Relaxed crystal structures

Bi3InSn2Se8 (C2/m), relaxed in r2SCAN+rVV10:
{"group": "C2/m", "cell": {"a": 13.644, "b": 4.128, "c": 15.443, "beta": 114.2}, "sites": [["Bi", "2a", 0, 0, 0], ["Bi", "4i", 0.3499, 0, 0.1398], ["In", "2d", 0, 0.5, 0.5], ["Sn", "4i", 0.2822, 0, 0.6428], ["Se", "4i", 0.0032, 0, 0.1919], ["Se", "4i", 0.1182, 0, 0.4646], ["Se", "4i", 0.3353, 0, 0.9365], ["Se", "4i", 0.3395, 0, 0.3208]]}

Bi3InSn2Se8 (C2/m), relaxed in r2SCAN+rVV10:
{"group": "C2/m", "cell": {"a": 13.662, "b": 4.11, "c": 15.657, "beta": 118.32}, "sites": [["Bi", "2a", 0, 0, 0], ["Sn", "4i", 0.3553, 0, 0.1298], ["In", "2d", 0, 0.5, 0.5], ["Bi", "4i", 0.2962, 0, 0.6493], ["Se", "4i", 0.0221, 0, 0.1951], ["Se", "4i", 0.1159, 0, 0.4564], ["Se", "4i", 0.3274, 0, 0.9364], ["Se", "4i", 0.3306, 0, 0.3209]]}
